Relaxed crystal structures

Sr5Ge2N6 (C2/c), relaxed in HSE06:
{"group": "C2/c", "cell": {"a": 10.37, "b": 6.549, "c": 13.524, "beta": 100.08}, "sites": [["Sr", "4e", 0, 0.1208, 0.25], ["Sr", "8f", 0.0579, 0.235, 0.9969], ["Sr", "8f", 0.1549, 0.4126, 0.7154], ["Ge", "8f", 0.2231, 0.374, 0.4239], ["N", "8f", 0.0567, 0.4612, 0.3731], ["N", "8f", 0.1488, 0.044, 0.6486], ["N", "8f", 0.2175, 0.0752, 0.4366]]}

Sr5Ti2N6 (C2/c), relaxed in HSE06:
{"group": "C2/c", "cell": {"a": 10.56, "b": 6.833, "c": 13.547, "beta": 101.9}, "sites": [["Sr", "4e", 0, 0.1412, 0.25], ["Sr", "8f", 0.0394, 0.2377, 0.0015], ["Sr", "8f", 0.1557, 0.3819, 0.721], ["Ti", "8f", 0.2242, 0.3908, 0.4287], ["N", "8f", 0.0563, 0.4855, 0.3765], ["N", "8f", 0.1481, 0.0263, 0.6443], ["N", "8f", 0.2122, 0.1064, 0.4265]]}

Sr5Ti2N6 (P-1), relaxed in HSE06:
{"group": "P-1", "cell": {"a": 6.187, "b": 9.199, "c": 9.265, "alpha": 106.21, "beta": 103.01, "gamma": 107.79}, "sites": [["Sr", "2i", 0.0341, 0.2094, 0.04], ["Sr", "2i", 0.1426, 0.3545, 0.4406], ["Sr", "2i", 0.1859, 0.9346, 0.3965], ["Sr", "2i", 0.1876, 0.4927, 0.8562], ["Sr", "2i", 0.443, 0.0901, 0.8705], ["Ti", "2i", 0.4235, 0.65, 0.3035], ["Ti", "2i", 0.4595, 0.7425, 0.7052], ["N", "2i", 0.2215, 0.6711, 0.1369], ["N", "2i", 0.2401, 0.7646, 0.812], ["N", "2i", 0.2566, 0.0637, 0.1921], ["N", "2i", 0.2591, 0.1918, 0.6507], ["N", "2i", 0.2868, 0.6853, 0.4775], ["N", "2i", 0.4502, 0.4345, 0.2621]]}

Ca5Ti2N6 (C2/c), relaxed in HSE06:
{"group": "C2/c", "cell": {"a": 10.223, "b": 6.515, "c": 12.819, "beta": 103.41}, "sites": [["Ca", "4e", 0, 0.1539, 0.25], ["Ca", "8f", 0.029, 0.2439, 0.0069], ["Ca", "8f", 0.1561, 0.3563, 0.725], ["Ti", "8f", 0.2254, 0.4085, 0.4311], ["N", "8f", 0.051, 0.4912, 0.8765], ["N", "8f", 0.143, 0.0027, 0.6426], ["N", "8f", 0.2104, 0.1152, 0.4154]]}

Ca5Si2N6 (C2/c), relaxed in HSE06:
{"group": "C2/c", "cell": {"a": 9.789, "b": 6.031, "c": 12.681, "beta": 100.15}, "sites": [["Ca", "4e", 0, 0.1187, 0.25], ["Ca", "8f", 0.0647, 0.2403, 0.9991], ["Ca", "8f", 0.1531, 0.4144, 0.7162], ["Si", "8f", 0.2233, 0.3696, 0.424], ["N", "8f", 0.0587, 0.4563, 0.3726], ["N", "8f", 0.1513, 0.042, 0.648], ["N", "8f", 0.2246, 0.0694, 0.4377]]}

Ca5Ge2N6 (C2/c), relaxed in HSE06:
{"group": "C2/c", "cell": {"a": 10.185, "b": 5.994, "c": 12.992, "beta": 99.16}, "sites": [["Ca", "4e", 0, 0.1209, 0.25], ["Ca", "8f", 0.0765, 0.2476, 1.0062], ["Ca", "8f", 0.1506, 0.4097, 0.7153], ["Ge", "8f", 0.2198, 0.3719, 0.4199], ["N", "8f", 0.05, 0.4571, 0.3707], ["N", "8f", 0.1534, 0.0291, 0.6561], ["N", "8f", 0.2295, 0.0486, 0.4373]]}

Sr5Si2N6 (C2/c), relaxed in HSE06:
{"group": "C2/c", "cell": {"a": 10.117, "b": 6.471, "c": 13.323, "beta": 100.26}, "sites": [["Sr", "4e", 0, 0.114, 0.25], ["Sr", "8f", 0.0586, 0.236, 0.9955], ["Sr", "8f", 0.1549, 0.4226, 0.7147], ["Si", "8f", 0.2248, 0.365, 0.4259], ["N", "8f", 0.0653, 0.4493, 0.3745], ["N", "8f", 0.1526, 0.055, 0.6441], ["N", "8f", 0.2223, 0.0839, 0.4413]]}

Sr5Sn2N6 (C2/c), relaxed in HSE06:
{"group": "C2/c", "cell": {"a": 10.814, "b": 6.837, "c": 13.762, "beta": 100.22}, "sites": [["Sr", "4e", 0, 0.1333, 0.25], ["Sr", "8f", 0.0437, 0.2294, 1.0003], ["Sr", "8f", 0.1563, 0.3864, 0.7176], ["Sn", "8f", 0.2195, 0.3982, 0.4263], ["N", "8f", 0.0424, 0.4924, 0.3755], ["N", "8f", 0.1451, 0.0235, 0.6526], ["N", "8f", 0.1974, 0.0834, 0.4235]]}
